Relaxed structures: P42/ncm AuBr(001) on F-43m GaAs(110)

4 cells of AuBr(001) on 3 of GaAs(110), with [110] along [001]; the film is strained by +1.3% and −4.5% in the plane and +2.1% along its normal. The learned potential PET-MAD placed the film on the substrate, for up to three pairs of terminations. DFT then relaxed up to 6 Å on each side of the interface, with the rest of the substrate held and the rest of the film rigid, and the same atoms of each slab alone.

The interface (36 As, 24 Au, 24 Br and 36 Ga atoms), relaxed in r2SCAN+rVV10:
120
Lattice="0 5.6497 0 -11.9848 0 0 0 0 56" pbc="T T F"
As -7.998 1.229 6.813
As -4.003 1.229 6.813
As -0.008 1.229 6.813
Ga -9.995 2.421 7.482
Ga -6 2.421 7.482
Ga -2.005 2.421 7.482
Ga -7.991 0.015 8.966
Ga -3.996 0.015 8.966
Ga -0.001 0.015 8.966
As -9.99 4.246 9.066
As -5.995 4.246 9.066
As -2 4.246 9.066
As -7.991 1.387 11.032
As -3.996 1.387 11.032
As -0.001 1.387 11.032
Ga -9.987 2.811 11.063
Ga -5.992 2.811 11.063
Ga -1.998 2.811 11.063
Ga -7.99 0 13.045
Ga -3.995 0 13.045
Ga 0 0 13.045
As -9.987 4.237 13.045
As -5.992 4.237 13.045
As -1.997 4.237 13.045
As -7.99 1.412 15.043
As -3.995 1.412 15.043
As 0 1.412 15.043
Ga -9.987 2.825 15.043
Ga -5.992 2.825 15.043
Ga -1.997 2.825 15.043
Ga -7.99 0 17.04
Ga -3.995 0 17.04
Ga 0 0 17.04
As -9.987 4.237 17.04
As -5.992 4.237 17.04
As -1.997 4.237 17.04
As -7.99 1.412 19.038
As -3.995 1.412 19.038
As 0 1.412 19.038
Ga -9.987 2.825 19.038
Ga -5.992 2.825 19.038
Ga -1.997 2.825 19.038
Ga -7.99 0 21.035
Ga -3.995 0 21.035
Ga 0 0 21.035
As -9.987 4.237 21.035
As -5.992 4.237 21.035
As -1.997 4.237 21.035
As -7.99 1.412 23.033
As -3.995 1.412 23.033
As 0 1.412 23.033
Ga -9.987 2.825 23.033
Ga -5.992 2.825 23.033
Ga -1.997 2.825 23.033
As -9.983 4.222 25.044
As -2.001 4.222 25.044
Ga -7.984 5.643 25.018
Ga -4.001 5.641 25.017
Ga 0.001 5.637 25.012
As -5.993 4.213 25.058
As -7.987 1.422 27.027
As -3.998 1.421 27.026
As 0.001 1.432 27.005
Ga -9.984 2.847 27.097
Ga -2 2.845 27.094
Ga -5.992 2.85 27.132
Ga -7.988 5.247 28.614
Ga -3.999 5.245 28.611
Ga 0 5.266 28.588
As -10.002 4.058 29.243
As -1.984 4.058 29.238
As -5.993 4.053 29.298
Br -11.936 0.971 32.285
Br -5.938 0.967 32.363
Br -8.855 3.767 32.462
Br -3.025 3.768 32.474
Au -10.457 0.952 34.308
Au -1.425 0.952 34.311
Au -7.421 0.952 34.376
Au -4.459 0.952 34.379
Au -10.421 3.777 34.395
Au -1.458 3.777 34.404
Au -7.416 3.777 34.487
Au -4.466 3.777 34.495
Br -8.979 0.951 36.318
Br -2.903 0.951 36.323
Br -11.927 3.78 36.371
Br -5.946 3.779 36.493
Br -11.933 0.952 38.754
Br -5.94 0.952 38.754
Br -8.937 3.776 38.754
Br -2.944 3.776 38.754
Au -11.931 2.368 40.798
Au -8.933 2.369 40.801
Au -5.938 2.368 40.798
Au -2.94 2.369 40.801
Au -11.929 5.194 40.801
Au -8.934 5.193 40.798
Au -5.936 5.194 40.801
Au -2.942 5.193 40.798
Br -8.938 0.955 42.844
Br -2.946 0.955 42.844
Br -11.934 3.779 42.844
Br -5.942 3.779 42.844
Br -11.926 0.955 45.216
Br -5.934 0.955 45.216
Br -8.93 3.78 45.216
Br -2.938 3.78 45.216
Au -10.428 0.956 47.197
Au -7.437 0.953 47.197
Au -4.436 0.956 47.197
Au -1.445 0.953 47.197
Au -10.434 3.777 47.197
Au -7.432 3.781 47.197
Au -4.441 3.777 47.197
Au -1.44 3.781 47.197
Br -8.933 0.963 49.19
Br -2.941 0.963 49.19
Br -11.929 3.788 49.19
Br -5.937 3.788 49.19

The strained slab of P42/ncm AuBr(001) alone (24 Au and 24 Br atoms), relaxed in r2SCAN+rVV10:
48
Lattice="0 5.6497 0 -11.9848 0 0 0 0 30.24" pbc="T T F"
Br -11.93 0.959 6.737
Br -5.938 0.962 6.738
Br -8.932 3.783 6.739
Br -2.943 3.783 6.738
Au -10.436 0.952 8.731
Au -7.432 0.952 8.732
Au -4.442 0.952 8.732
Au -1.439 0.952 8.731
Au -10.428 3.777 8.731
Au -7.437 3.777 8.732
Au -4.436 3.776 8.732
Au -1.447 3.777 8.731
Br -8.934 0.952 10.713
Br -2.941 0.952 10.714
Br -11.929 3.776 10.713
Br -5.936 3.772 10.714
Br -11.934 0.95 13.066
Br -5.942 0.95 13.066
Br -8.938 3.775 13.066
Br -2.946 3.775 13.066
Au -11.932 2.366 15.111
Au -8.934 2.368 15.114
Au -5.94 2.366 15.111
Au -2.942 2.368 15.114
Au -11.93 5.193 15.114
Au -8.936 5.191 15.111
Au -5.938 5.193 15.114
Au -2.943 5.191 15.111
Br -8.94 0.953 17.157
Br -2.947 0.953 17.157
Br -11.936 3.778 17.157
Br -5.943 3.778 17.157
Br -11.928 0.954 19.529
Br -5.935 0.954 19.529
Br -8.931 3.778 19.529
Br -2.939 3.778 19.529
Au -10.43 0.954 21.51
Au -7.439 0.951 21.51
Au -4.437 0.954 21.51
Au -1.446 0.951 21.51
Au -10.435 3.776 21.51
Au -7.434 3.779 21.51
Au -4.443 3.776 21.51
Au -1.441 3.779 21.51
Br -8.935 0.962 23.503
Br -2.942 0.962 23.503
Br -11.931 3.787 23.503
Br -5.938 3.787 23.503
